Relaxed point defects in SbPIn2 (I-42d)

Each is one defect in a periodic cell, named by the atoms that it adds and removes. Nearby atoms may have rearranged, and its site needn't be the most stable one. Unless it was free, the lattice is the bulk crystal's, which may come from another functional.

One interstitial P atom (In24P13Sb12, charge +2, atomic moments summing to 0.5 μB), relaxed in r2SCAN+rVV10:
49
Lattice="3.1043 -9.313 -6.1616 3.1043 9.313 -6.1616 9.313 -3.1043 6.1616" pbc="T T T"
Sb 6.2 0.023 -12.265
Sb 6.138 -3.171 -9.257
In 7.756 -1.315 -7.745
In 4.694 1.435 -7.74
In 4.612 -4.942 -7.646
Sb 9.28 -3.195 -6.241
Sb 3.132 -3.089 -6.179
P 6.127 -0.027 -6.207
P 12.385 0.001 -6.17
Sb 9.307 3.092 -6.169
P 6.223 -6.216 -6.146
P 6.236 6.169 -6.119
In 10.97 -1.536 -4.722
In 7.502 1.539 -4.707
In 4.886 -7.749 -4.602
In 7.535 -4.655 -4.597
In 4.827 -1.541 -4.573
In 5.075 4.584 -4.493
In 13.651 -4.339 -4.421
Sb 9.101 -0.163 -3.188
P 6.216 -9.302 -3.077
Sb 3.12 -6.161 -3.117
Sb 9.322 -6.19 -3.082
P 6.195 -3.104 -3.072
Sb 9.344 6.172 -3.084
P 12.232 -2.915 -2.951
Sb 3.051 -0.087 -2.967
P 6.28 2.975 -2.977
In 10.797 1.568 -1.95
In 10.815 -10.693 -1.489
In 7.766 -7.953 -1.549
In 4.667 -4.45 -1.537
In 10.817 -4.462 -1.481
In 4.63 1.687 -1.483
In 7.885 4.388 -1.533
In 1.432 -1.891 -1.406
In 7.68 -1.829 -1.43
P 9.307 -3.112 0.046
Sb 6.216 -0.006 0.082
Sb 12.332 0.038 0.128
P 9.517 2.989 0.173
P 11.696 2.572 0.496
In 10.682 -7.774 1.464
In 7.971 -4.687 1.526
In 4.445 -1.572 1.591
In 10.615 -1.628 1.667
In 7.991 1.505 1.651
P 9.342 -6.247 3.015
P 9.283 -0.066 3.162

One interstitial Sb atom (In24P12Sb13, charge +1), relaxed in r2SCAN+rVV10:
49
Lattice="3.1043 -9.313 -6.1616 3.1043 9.313 -6.1616 9.313 -3.1043 6.1616" pbc="T T T"
Sb 6.046 -3.233 -9.378
In 7.708 -1.487 -8.1
In 4.56 1.47 -7.895
In 4.568 -4.877 -7.656
P 6.151 -6.195 -6.158
Sb 15.447 -3.093 -6.195
Sb 6.179 0.009 -6.074
Sb 9.261 3.151 -6.074
Sb 9.194 -3.134 -6.039
P 8.655 -0.689 -5.578
In 4.813 -7.773 -4.68
In 13.697 -4.667 -4.698
In 4.814 4.687 -4.719
In 11.259 -1.614 -4.613
In 7.479 -4.776 -4.493
In 4.688 -1.693 -4.453
In 7.516 1.859 -4.303
P 6.206 -9.337 -3.225
Sb 3.095 -6.156 -3.182
P 12.398 -3.21 -3.069
Sb 9.316 -0.033 -3.065
Sb 3.024 0.056 -3.067
P 6.151 -3.175 -3.019
Sb 9.154 -6.361 -2.916
P 6.06 3.352 -2.933
In 10.886 -10.618 -1.63
In 10.743 -4.477 -1.578
In 7.69 -1.773 -1.557
In 1.488 -1.726 -1.55
In 10.825 1.86 -1.578
In 7.803 4.623 -1.57
In 4.592 -4.492 -1.502
In 4.587 1.804 -1.532
In 7.46 -8.211 -1.299
Sb 12.365 0.039 -0.102
Sb 6.219 0.07 -0.078
P 9.198 3.13 -0.053
P 9.35 -9.355 -0.026
Sb 12.325 -6.187 -0.025
P 3.06 -3.072 -0.049
P 9.295 -3.052 -0.04
In 4.472 -1.515 1.398
In 10.593 -7.726 1.5
In 7.986 -4.6 1.496
In 10.642 -1.503 1.483
In 7.872 1.625 1.577
P 9.28 -6.164 3.043
Sb 6.214 -3.02 2.984
P 9.301 0.049 3.013

One interstitial Sb atom (In24P12Sb13, charge +3), loosely relaxed in r2SCAN+rVV10:
49
Lattice="3.1043 -9.313 -6.1616 3.1043 9.313 -6.1616 9.313 -3.1043 6.1616" pbc="T T T"
Sb 6.147 -3.111 -9.191
In 7.829 -1.32 -7.743
In 4.714 1.38 -7.708
In 4.588 -4.951 -7.636
P 6.22 -6.217 -6.153
Sb 9.27 -3.189 -6.203
Sb 3.116 -3.088 -6.161
P 6.21 -0.042 -6.228
P 12.397 0.021 -6.157
P 6.109 6.186 -6.133
In 4.938 -1.601 -4.655
In 11.001 -1.547 -4.735
In 7.542 1.529 -4.72
In 4.908 -7.765 -4.598
In 7.519 -4.667 -4.574
In 13.574 -4.39 -4.389
In 5.024 4.486 -4.424
Sb 9.085 -0.231 -3.218
Sb 3.278 0.157 -3.237
P 6.248 -9.299 -3.088
Sb 3.113 -6.22 -3.118
Sb 9.342 -6.19 -3.106
Sb 9.295 6.183 -3.102
P 6.16 -3.141 -3.038
P 6.353 2.971 -2.96
P 12.456 3.087 -3.017
P 12.235 -2.91 -2.936
In 10.686 1.49 -1.873
In 1.77 -1.569 -1.742
In 7.789 -7.941 -1.564
In 10.762 -10.671 -1.548
In 4.599 -4.485 -1.515
In 10.809 -4.465 -1.486
In 7.869 4.441 -1.495
In 7.663 -1.865 -1.424
In 4.712 1.738 -1.43
Sb 12.411 -12.399 0.007
Sb 6.228 -6.207 -0.007
Sb 12.401 0.003 0.028
P 9.29 -3.142 0.057
Sb 6.23 -0.026 0.088
P 9.471 3.082 0.066
Sb 12.268 3.1 0.116
In 10.674 -7.769 1.528
In 7.968 -4.697 1.591
In 4.411 -1.58 1.555
In 10.58 -1.543 1.555
In 8.023 1.536 1.599
P 9.282 -0.054 3.14

One interstitial Sb atom (In24P12Sb13, charge -1), loosely relaxed in r2SCAN+rVV10:
49
Lattice="3.1043 -9.313 -6.1616 3.1043 9.313 -6.1616 9.313 -3.1043 6.1616" pbc="T T T"
Sb 6.103 -3.276 -9.399
In 4.596 1.479 -8.317
In 7.654 -1.455 -8.031
In 4.619 -4.897 -7.674
P 6.789 0.732 -7.332
Sb 3.225 2.964 -6.229
P 6.183 -6.23 -6.149
Sb 15.393 -3.095 -6.067
Sb 9.054 -2.924 -6.093
P 6.164 6.171 -6.136
Sb 9.175 2.899 -6.013
Sb 5.436 0.483 -5.253
In 10.961 -1.426 -4.742
In 4.822 -7.761 -4.614
In 7.551 -4.749 -4.57
In 13.636 -4.709 -4.596
In 4.914 4.525 -4.637
In 4.765 -1.943 -4.258
In 7.637 1.558 -4.025
Sb 3.061 -5.912 -3.413
P 6.25 -9.376 -3.255
P 12.2 -3.098 -3.269
Sb 9.247 6.23 -3.052
Sb 9.314 -6.255 -3.015
P 12.329 3.125 -3.034
Sb 3.009 -0.105 -2.89
P 6.253 -3.383 -2.84
Sb 9.491 -0.069 -2.83
P 6.212 3.292 -2.826
In 10.852 -10.652 -1.572
In 7.617 -8.007 -1.583
In 10.809 -4.353 -1.539
In 7.801 -1.85 -1.502
In 4.627 1.77 -1.529
In 4.544 -4.653 -1.398
In 1.401 -1.789 -1.393
In 10.943 1.793 -1.32
In 7.652 4.691 -1.318
P 9.27 -9.264 -0.09
Sb 12.407 -6.12 -0.085
Sb 6.266 0.001 -0.079
P 9.199 3.125 -0.001
P 9.278 -3.161 0.112
In 10.494 -7.533 1.358
In 4.521 -1.559 1.415
In 7.828 -4.719 1.568
In 10.741 -1.627 1.571
In 7.956 1.52 1.572
P 9.343 -0.042 3.059

One interstitial Sb atom (In24P12Sb13, charge -3), relaxed in r2SCAN+rVV10:
49
Lattice="3.1043 -9.313 -6.1616 3.1043 9.313 -6.1616 9.313 -3.1043 6.1616" pbc="T T T"
Sb 6.101 -0.001 -12.072
Sb 6.22 -3.164 -9.29
P 9.27 0.027 -9.145
In 5.315 0.775 -8.477
In 4.615 -4.902 -7.726
In 7.429 -1.165 -7.741
Sb 4.176 3.236 -7.36
P 6.211 -6.209 -6.166
Sb 9.097 -2.968 -6.238
Sb 9.145 3.095 -6.095
P 12.257 0.085 -6.013
P 6.04 0.007 -5.943
In 4.894 4.474 -4.881
In 4.909 -7.734 -4.567
In 13.562 -4.826 -4.584
In 7.609 -4.698 -4.609
In 10.918 -1.602 -4.617
In 4.857 -1.652 -4.491
In 7.49 1.449 -4.496
Sb 3.26 -5.833 -3.274
P 12.267 -3.152 -3.161
Sb 9.361 -6.332 -3.142
P 6.162 3.137 -3.119
P 6.295 -3.147 -3.021
Sb 3.062 -0.086 -2.99
Sb 9.34 0.005 -2.989
Sb 9.255 6.31 -2.972
In 10.789 -4.472 -1.599
In 4.61 1.818 -1.606
In 7.692 -7.884 -1.488
In 7.748 -1.716 -1.491
In 10.937 1.759 -1.526
In 7.569 4.587 -1.524
In 4.65 -4.275 -1.444
In 1.45 -1.684 -1.377
In 10.751 -10.627 -1.247
P 9.154 3.155 -0.172
Sb 12.399 -6.156 -0.05
P 9.154 -3.26 -0.032
Sb 6.189 0.076 -0.018
P 3.118 -2.949 0.109
Sb 11.355 0.586 1.003
In 10.557 -7.57 1.526
In 8.171 1.423 1.482
In 7.774 -4.642 1.607
In 10.462 -1.875 1.63
In 4.474 -1.412 1.627
P 9.253 -6.056 3.115
P 9.175 -0.181 3.27

One interstitial Sb atom (In24P12Sb13, charge +2, atomic moments summing to 0.5 μB), relaxed in r2SCAN+rVV10:
49
Lattice="3.1043 -9.313 -6.1616 3.1043 9.313 -6.1616 9.313 -3.1043 6.1616" pbc="T T T"
Sb 6.004 -3.269 -9.375
In 7.684 -1.511 -8.154
In 4.563 1.469 -7.899
In 4.542 -4.902 -7.63
P 6.152 -6.199 -6.154
Sb 15.462 -3.098 -6.187
P 12.432 -0.032 -6.175
Sb 9.174 -3.054 -6.058
Sb 9.299 3.143 -6.093
Sb 6.213 -0.002 -6.043
P 8.747 -0.528 -5.682
In 4.823 -7.778 -4.669
In 13.705 -4.682 -4.717
In 4.78 4.682 -4.737
In 11.29 -1.645 -4.586
In 7.458 -4.737 -4.519
In 4.702 -1.722 -4.435
In 7.516 1.928 -4.315
P 6.216 -9.329 -3.199
Sb 3.1 -6.165 -3.174
Sb 9.292 -0.071 -3.107
Sb 3.037 0.047 -3.077
Sb 9.204 -6.294 -2.993
P 6.13 -3.207 -2.988
P 12.416 -3.248 -3.045
P 6.03 3.364 -2.927
In 10.874 -10.628 -1.592
In 1.5 -1.725 -1.555
In 10.819 1.861 -1.596
In 7.792 4.624 -1.57
In 4.563 -4.51 -1.469
In 10.754 -4.48 -1.533
In 7.67 -1.799 -1.548
In 4.578 1.791 -1.528
In 7.582 -8.108 -1.411
Sb 12.326 0.008 -0.101
Sb 6.211 0.058 -0.076
P 9.189 3.121 -0.063
Sb 12.325 -6.205 0.004
P 3.045 -3.074 -0.033
P 9.284 -3.056 -0.029
In 4.461 -1.524 1.41
In 10.584 -7.74 1.528
In 7.977 -4.595 1.521
In 10.618 -1.521 1.515
In 7.893 1.593 1.559
Sb 6.205 -3.014 3.003
P 9.283 0.033 3.037
P 9.28 -6.163 3.05

One interstitial In atom (In25P12Sb12, charge +1), relaxed in r2SCAN+rVV10:
49
Lattice="3.1043 -9.313 -6.1616 3.1043 9.313 -6.1616 9.313 -3.1043 6.1616" pbc="T T T"
Sb 6.192 3.096 -9.251
Sb 6.19 -3.121 -9.137
In 7.821 -1.333 -7.709
In 4.676 1.345 -7.692
In 4.618 -4.91 -7.64
Sb 9.295 -3.165 -6.181
P 6.22 -0.036 -6.214
P 12.396 0.012 -6.165
Sb 9.306 3.093 -6.166
P 6.214 -6.219 -6.141
In 3.084 6.212 -6.059
P 6.166 6.185 -6.148
In 4.916 -1.598 -4.669
In 11.045 -1.568 -4.695
In 7.535 1.521 -4.678
In 4.87 -7.756 -4.6
In 7.537 -4.666 -4.584
In 13.64 -4.522 -4.44
In 4.968 4.507 -4.445
Sb 9.167 -0.168 -3.197
Sb 3.24 0.129 -3.229
P 6.226 -9.314 -3.095
Sb 9.322 -6.207 -3.078
P 6.168 -3.133 -3.061
P 12.431 3.101 -3.055
Sb 9.301 6.182 -3.052
P 12.289 -2.998 -2.982
P 6.323 2.986 -2.973
In 10.718 1.57 -1.758
In 1.728 -1.585 -1.706
In 7.757 -7.963 -1.552
In 10.824 -10.639 -1.546
In 4.615 -4.472 -1.519
In 10.805 -4.45 -1.488
In 7.683 -1.816 -1.48
In 4.687 1.736 -1.454
In 7.824 4.415 -1.47
Sb 12.413 -12.374 -0.004
Sb 12.397 -6.21 0.007
P 9.264 -3.124 0.042
Sb 12.403 -0.027 -0.01
P 9.39 3.066 0.023
Sb 6.209 -0.03 0.074
In 10.637 -7.759 1.541
In 10.597 -1.531 1.526
In 7.946 -4.69 1.576
In 4.43 -1.607 1.567
In 7.991 1.562 1.56
P 9.301 -0.006 3.103

In in place of one P atom (In25P11Sb12, charge -2), loosely relaxed in r2SCAN+rVV10:
48
Lattice="3.1043 -9.313 -6.1616 3.1043 9.313 -6.1616 9.313 -3.1043 6.1616" pbc="T T T"
Sb 6.213 -3.1 -9.262
Sb 6.153 3.112 -9.254
In 7.875 -1.296 -7.849
In 4.491 1.316 -7.803
In 4.635 -4.811 -7.681
P 6.17 -6.209 -6.159
Sb 9.248 -3.133 -6.232
In 6.201 0 -6.222
P 12.385 -0.026 -6.201
P 6.232 6.178 -6.156
Sb 15.494 -3.121 -6.134
Sb 9.362 3.051 -6.037
In 10.926 -1.525 -4.719
In 4.836 -7.753 -4.603
In 7.543 -4.677 -4.617
In 13.725 -4.656 -4.578
In 4.852 4.65 -4.61
In 4.938 -1.674 -4.533
In 7.467 1.613 -4.489
P 6.334 -9.316 -3.228
P 12.271 -3.068 -3.218
Sb 9.32 -6.209 -3.067
Sb 3.115 -0.048 -3.062
Sb 9.332 0.056 -3.056
P 12.431 3.105 -3.061
P 6.219 -3.236 -2.963
P 6.195 3.208 -2.969
In 7.733 -7.964 -1.552
In 10.894 -4.427 -1.554
In 7.828 -1.788 -1.581
In 10.87 -10.67 -1.548
In 4.67 -4.584 -1.456
In 1.559 -1.761 -1.501
In 4.623 1.779 -1.544
In 10.869 1.793 -1.502
In 7.793 4.473 -1.457
Sb 6.273 0.01 -0.083
Sb 12.371 -6.2 0.043
P 9.375 -3.072 0.009
Sb 12.417 0.046 -0.029
P 9.313 3.097 0.037
In 4.556 -1.573 1.448
In 10.611 -7.774 1.504
In 8.045 -4.643 1.522
In 10.727 -1.526 1.557
In 7.963 1.534 1.558
Sb 6.238 -3.134 3.071
P 9.329 -0.003 3.094

In in place of one P atom (In25P11Sb12, charge -1, atomic moments summing to 0.6 μB), relaxed in r2SCAN+rVV10:
48
Lattice="3.1043 -9.313 -6.1616 3.1043 9.313 -6.1616 9.313 -3.1043 6.1616" pbc="T T T"
Sb 6.172 -3.149 -9.314
In 7.785 -1.306 -7.96
In 4.58 1.318 -7.927
In 4.623 -4.826 -7.67
P 6.198 -6.196 -6.179
Sb 9.199 -3.056 -6.22
P 12.39 -0.025 -6.205
Sb 3.175 3.07 -6.183
Sb 15.492 -3.113 -6.139
In 6.203 -0.005 -6.134
P 6.23 6.18 -6.143
Sb 9.388 3.076 -6.045
In 4.859 -7.741 -4.651
In 10.954 -1.516 -4.706
In 7.533 -4.658 -4.614
In 13.715 -4.663 -4.62
In 4.891 4.626 -4.611
In 4.857 -1.677 -4.501
In 7.554 1.632 -4.476
P 6.306 -9.291 -3.215
P 12.28 -3.102 -3.209
Sb 3.097 -6.168 -3.135
Sb 9.315 -6.195 -3.079
P 6.203 -3.219 -2.968
Sb 3.087 -0.041 -3.024
Sb 9.352 0.023 -3.021
P 12.425 3.094 -3.04
P 6.222 3.195 -2.97
In 10.88 -10.66 -1.557
In 7.738 -7.956 -1.551
In 7.803 -1.795 -1.559
In 10.876 -4.435 -1.535
In 1.548 -1.776 -1.481
In 4.645 1.772 -1.546
In 10.891 1.756 -1.483
In 7.771 4.51 -1.457
In 4.676 -4.563 -1.442
Sb 6.26 0.008 -0.058
Sb 12.356 -6.215 0.047
P 9.363 -3.078 0.02
P 9.299 3.09 0.015
In 10.582 -7.769 1.508
In 4.537 -1.568 1.469
In 8.044 -4.636 1.554
In 10.722 -1.542 1.562
In 7.961 1.542 1.559
Sb 6.23 -3.116 3.083
P 9.335 0.003 3.081

In in place of one Sb atom (In25P12Sb11, charge -2), relaxed in r2SCAN+rVV10:
48
Lattice="3.1043 -9.313 -6.1616 3.1043 9.313 -6.1616 9.313 -3.1043 6.1616" pbc="T T T"
Sb 6.167 -3.088 -9.28
In 4.68 -4.87 -7.713
In 7.768 -1.355 -7.745
In 4.661 1.363 -7.739
P 6.237 -6.191 -6.154
Sb 3.108 -3.114 -6.158
Sb 9.329 -3.093 -6.173
P 6.219 0 -6.196
In 4.868 -7.857 -4.716
In 13.765 -4.554 -4.706
In 7.569 -4.64 -4.623
In 4.861 -1.52 -4.633
In 11.094 -1.546 -4.619
In 7.55 1.552 -4.638
In 4.852 4.672 -4.627
P 6.237 -9.297 -3.063
Sb 3.164 -6.232 -3.123
Sb 9.313 -6.204 -3.067
P 6.206 -3.092 -3.09
Sb 3.081 -0.042 -3.06
Sb 9.3 -0.008 -3.08
P 6.204 3.105 -3.099
P 12.378 -3.119 -3.05
In 4.646 -4.456 -1.557
In 4.637 1.765 -1.564
In 10.863 1.776 -1.554
In 7.776 4.462 -1.574
In 10.974 -10.658 -1.467
In 7.766 -7.98 -1.514
In 10.842 -4.434 -1.498
In 7.736 -1.752 -1.515
In 1.445 -1.761 -1.446
In 12.416 -12.411 -0.003
P 9.314 -9.312 -0.012
Sb 6.213 -6.196 -0.004
P 3.111 -3.135 -0.025
P 9.279 -3.102 0.034
Sb 6.17 0.005 0.011
Sb 12.408 -0.008 -0.006
P 9.296 3.111 -0.023
In 10.66 -7.8 1.544
In 4.408 -1.584 1.549
In 7.965 1.579 1.506
In 7.939 -4.657 1.589
In 10.652 -1.549 1.573
P 9.329 -6.24 3.049
P 9.298 0.051 3.047
Sb 6.221 -3.042 3.102

In in place of one Sb atom (In25P12Sb11, charge -1, atomic moments summing to 0.5 μB), relaxed in r2SCAN+rVV10:
48
Lattice="3.1043 -9.313 -6.1616 3.1043 9.313 -6.1616 9.313 -3.1043 6.1616" pbc="T T T"
Sb 6.174 -3.027 -9.339
In 7.757 -1.322 -7.755
In 4.681 -4.808 -7.746
In 4.655 1.342 -7.736
P 6.264 -6.124 -6.2
Sb 3.111 -3.097 -6.158
Sb 9.331 -3.076 -6.208
P 6.206 -0.004 -6.185
P 6.264 6.147 -6.153
In 3.115 9.285 -6.162
P 12.379 0.043 -6.15
In 4.889 -7.763 -4.783
In 13.666 -4.588 -4.762
In 7.587 -4.606 -4.631
In 4.856 -1.523 -4.611
In 11.063 -1.535 -4.618
In 7.543 1.551 -4.64
In 4.85 4.659 -4.628
P 6.209 -9.28 -3.115
Sb 3.156 -6.248 -3.115
Sb 9.314 -6.192 -3.08
P 6.211 -3.092 -3.086
P 12.377 -3.113 -3.08
Sb 9.283 -0.005 -3.077
P 6.196 3.098 -3.1
Sb 3.072 -0.038 -3.034
In 7.741 -7.958 -1.551
In 4.676 -4.48 -1.559
In 4.644 1.763 -1.558
In 10.869 1.755 -1.561
In 7.761 4.437 -1.57
In 10.848 -4.434 -1.51
In 7.735 -1.756 -1.51
In 10.893 -10.614 -1.416
In 1.508 -1.806 -1.406
Sb 6.229 -6.201 0.022
P 9.292 -3.101 0.025
Sb 6.162 -0.01 0.02
Sb 12.408 -0.019 -0.004
P 9.261 3.043 -0.028
In 7.943 1.527 1.548
In 10.678 -7.788 1.554
In 7.99 -4.669 1.588
In 4.437 -1.594 1.579
In 10.653 -1.562 1.577
P 9.357 -6.238 3.083
Sb 6.264 -3.083 3.136
P 9.309 0.007 3.1

Sb in place of one In atom (In63P32Sb33, charge +2), relaxed in r2SCAN+rVV10:
128
Lattice="0 -12.4173 -12.3232 -12.4173 0 -12.3232 12.4173 0 -12.3232" pbc="T T T"
Sb -0.052 -9.299 -33.815
In -1.598 -11.162 -32.298
Sb 3.1 -9.315 -30.769
In -4.863 -10.873 -29.266
In -1.332 -7.766 -29.256
In 1.335 -10.87 -29.232
Sb -3.099 -12.414 -27.725
P -6.214 -9.317 -27.718
P -0.002 -9.311 -27.713
P 6.212 -9.313 -27.718
In -7.751 -10.715 -26.207
In -1.554 -10.657 -26.178
In 4.649 -10.648 -26.184
In -4.645 -7.979 -26.188
In 1.563 -7.975 -26.182
In -1.551 -4.457 -26.193
Sb -6.172 -12.414 -24.655
Sb 0.002 -6.211 -24.658
P -9.334 -9.328 -24.621
P -3.097 -9.307 -24.642
P 3.106 -9.314 -24.64
P 9.289 -9.306 -24.633
Sb 6.207 -6.205 -24.637
Sb -10.717 -10.868 -23.098
In -4.417 -10.865 -23.104
In 1.764 -10.869 -23.106
In 7.943 -10.87 -23.105
In -1.755 -7.753 -23.105
In 4.444 -7.761 -23.106
In -7.943 -7.741 -23.059
In -4.45 -4.668 -23.113
In 1.772 -4.681 -23.118
In -1.79 -1.585 -23.066
P -9.327 -12.409 -21.587
Sb -6.181 -9.312 -21.57
Sb 0.002 -9.312 -21.574
Sb 6.201 -9.313 -21.562
P -3.102 -6.206 -21.569
P 3.107 -6.212 -21.564
Sb 0.009 -3.122 -21.585
P 9.314 -6.207 -21.543
Sb 6.202 -3.093 -21.549
In -1.542 -11.071 -20.032
In 4.658 -11.083 -20.025
In -7.743 -11.011 -20.006
In 1.545 -7.551 -20.033
In 7.741 -7.553 -20.022
In -10.803 -7.518 -19.978
In -4.648 -7.537 -20.018
In -7.74 -4.858 -20.018
In -1.556 -4.868 -20.025
In 4.655 -4.875 -20.026
In -4.675 -1.363 -20.027
In 1.496 -1.366 -20.01
P -6.214 -12.411 -18.486
Sb -3.102 -9.315 -18.496
Sb 3.106 -9.309 -18.498
Sb 9.325 -9.299 -18.493
P -6.203 -6.208 -18.48
P 0.005 -6.201 -18.491
P 6.202 -6.209 -18.475
P 12.414 -6.209 -18.48
Sb -3.102 -3.104 -18.493
Sb 3.111 -3.099 -18.493
Sb 9.307 -3.098 -18.48
P -6.202 0 -18.489
P 0 -0.012 -18.451
In 1.336 -10.852 -16.973
In -1.355 -7.744 -16.967
In -7.529 -1.571 -16.961
In -4.864 -10.848 -16.945
In -7.533 -7.751 -16.929
In 4.862 -7.776 -16.947
In -4.858 -4.652 -16.947
In 1.336 -4.654 -16.942
In 7.545 -4.651 -16.943
In -11.061 -4.649 -16.943
In -1.353 -1.58 -16.924
In 4.861 -1.544 -16.942
P -0.006 -9.302 -15.43
Sb -9.312 -6.211 -15.403
Sb -3.104 -6.209 -15.405
Sb 3.112 -6.221 -15.396
Sb 9.308 -6.21 -15.412
P -6.199 -3.106 -15.405
P 0.004 -3.115 -15.389
P 6.201 -3.103 -15.406
Sb 3.105 -0.005 -15.393
In -1.606 -10.571 -13.909
In -4.665 -7.953 -13.865
In 1.5 -7.95 -13.878
In -7.746 -4.457 -13.875
In -1.566 -4.447 -13.864
In 4.646 -4.437 -13.861
In -10.784 -1.792 -13.905
In -4.633 -1.777 -13.875
In 1.551 -1.764 -13.854
In 7.752 -1.763 -13.864
Sb 0.004 -6.192 -12.31
Sb 6.198 -6.22 -12.346
P -9.298 -3.12 -12.323
P -3.1 -3.105 -12.312
P 3.103 -3.103 -12.315
P 9.316 -3.106 -12.334
Sb 0.001 0 -12.323
Sb 6.203 -0.001 -12.334
In -1.793 -7.719 -10.823
In -4.447 -4.656 -10.782
In 1.764 -4.639 -10.769
In -7.932 -1.559 -10.838
In -1.757 -1.545 -10.783
In 4.444 -1.544 -10.783
Sb 6.206 -3.111 -9.261
P 3.109 -6.195 -9.236
Sb -0.002 -3.097 -9.236
P -3.096 -0.001 -9.239
P 3.106 0.001 -9.243
P 9.292 -0.007 -9.249
In -1.545 -4.851 -7.693
In -4.653 -1.328 -7.699
In 1.557 -1.337 -7.705
Sb 3.108 -3.102 -6.17
P 0.002 0 -6.168
In -1.329 -1.554 -4.632
P 0.003 -3.094 -3.071
Sb -3.089 -0.013 -3.077
Sb 3.107 0.001 -3.129
Sb -0.042 -0.011 -0.077

One interstitial In atom (In65P32Sb32, charge +3), relaxed in r2SCAN+rVV10:
129
Lattice="0 -12.4173 -12.3232 -12.4173 0 -12.3232 12.4173 0 -12.3232" pbc="T T T"
In -1.53 -11.024 -32.342
P -6.206 -12.412 -30.802
P -0.01 -12.4 -30.798
In -4.861 -10.86 -29.271
In 1.381 -10.866 -29.275
In -1.311 -7.76 -29.296
P -0.002 -9.335 -27.747
In -1.554 -4.411 -26.382
In 1.728 -8.153 -26.328
In -7.758 -10.651 -26.194
In -1.538 -10.703 -26.209
In 4.707 -10.69 -26.206
In -4.639 -7.994 -26.207
Sb 0.102 -6.22 -24.782
Sb -12.351 -12.403 -24.686
Sb -6.199 -12.413 -24.672
P -3.103 -9.355 -24.688
P -9.302 -9.315 -24.651
P 3.163 -9.355 -24.628
P -3.077 -3.092 -24.621
In -4.436 -10.9 -23.117
In 1.775 -10.901 -23.123
In -10.638 -10.846 -23.102
In 7.982 -10.83 -23.105
In -1.729 -7.92 -23.13
In -7.991 -7.758 -23.108
In 4.496 -7.764 -23.113
In -4.703 -4.659 -23.105
In -1.559 -4.666 -23.109
In 1.894 -4.659 -23.114
In -1.724 -1.383 -23.092
P -9.263 -12.386 -21.582
Sb -6.183 -9.298 -21.613
P -3.088 -6.225 -21.599
P 3.146 -6.231 -21.561
P 9.311 -12.37 -21.533
Sb 0.068 -9.327 -21.549
Sb 6.221 -9.316 -21.548
Sb 0.092 -3.09 -21.462
In -1.54 -11.081 -20.048
In 4.664 -11.078 -20.026
In -7.704 -11.041 -20.027
In -10.854 -7.551 -20.038
In -4.707 -7.605 -19.953
In 1.596 -7.551 -20.012
In 7.778 -7.542 -20.03
In -7.783 -4.882 -20.008
In 4.707 -4.866 -20.047
In -4.647 -1.309 -20.013
In 1.725 -1.172 -19.877
In -1.554 -4.897 -19.843
P -6.185 -12.412 -18.49
P 0.019 -12.399 -18.508
Sb -9.294 -9.306 -18.5
Sb -3.062 -9.319 -18.481
Sb 3.124 -9.321 -18.478
Sb 9.315 -9.301 -18.474
P -6.215 -6.192 -18.466
P 6.224 -6.211 -18.489
Sb -3.127 -3.073 -18.455
Sb 3.122 -3.143 -18.486
P 0.047 -6.255 -18.441
In -4.851 -10.862 -16.95
In 4.883 -7.76 -16.953
In -11.066 -4.656 -16.989
In 7.559 -4.641 -16.978
In 4.879 -1.542 -16.966
In 1.348 -10.862 -16.95
In -7.539 -7.778 -16.936
In -1.327 -7.782 -16.902
In -4.862 -4.662 -16.918
In 1.349 -4.655 -16.915
In -7.538 -1.558 -16.943
In -1.32 -1.559 -16.925
Sb 9.299 -6.237 -15.451
Sb -3.063 -12.413 -15.42
Sb 3.121 -12.408 -15.423
P -6.182 -9.316 -15.404
P 0.02 -9.331 -15.389
P 6.215 -9.313 -15.41
Sb -9.304 -6.179 -15.414
Sb -3.085 -6.206 -15.403
Sb 3.113 -6.225 -15.417
P -6.202 -3.102 -15.402
P 0.011 -3.105 -15.397
P 6.204 -3.117 -15.428
Sb -3.108 -0.012 -15.424
Sb 3.122 -0.014 -15.407
In -1.546 -10.645 -13.852
In -4.632 -7.97 -13.87
In 1.564 -7.972 -13.86
In -7.724 -4.452 -13.852
In -1.545 -4.443 -13.856
In 4.624 -4.43 -13.896
In -10.817 -1.766 -13.891
In -4.64 -1.77 -13.864
In 1.567 -1.767 -13.864
In 7.718 -1.712 -13.94
Sb 6.153 -6.253 -12.407
P -3.088 -9.307 -12.322
Sb -6.179 -6.213 -12.328
Sb 0.012 -6.208 -12.336
P -9.271 -3.081 -12.334
P -3.094 -3.103 -12.325
P 3.109 -3.109 -12.324
Sb 0.008 -0.015 -12.33
Sb 6.236 -0.015 -12.29
In -1.749 -7.743 -10.792
In -4.423 -4.66 -10.787
In 1.761 -4.662 -10.789
In -1.753 -1.56 -10.786
In -7.924 -1.542 -10.782
In 4.419 -1.545 -10.793
Sb 0.012 -9.3 -9.26
Sb -6.177 -3.101 -9.252
Sb 0.01 -3.106 -9.253
P -3.088 -0.003 -9.25
P -3.092 -6.209 -9.246
P 3.111 -6.203 -9.249
Sb 6.152 -3.048 -9.175
P 3.111 0 -9.238
In -1.537 -4.867 -7.72
In -4.641 -1.339 -7.707
In 1.552 -1.348 -7.715
P 0.014 -6.209 -6.181
Sb -3.088 -3.106 -6.183
Sb 3.114 -3.089 -6.167
In -1.33 -1.536 -4.677
P 0.047 -3.059 -3.142
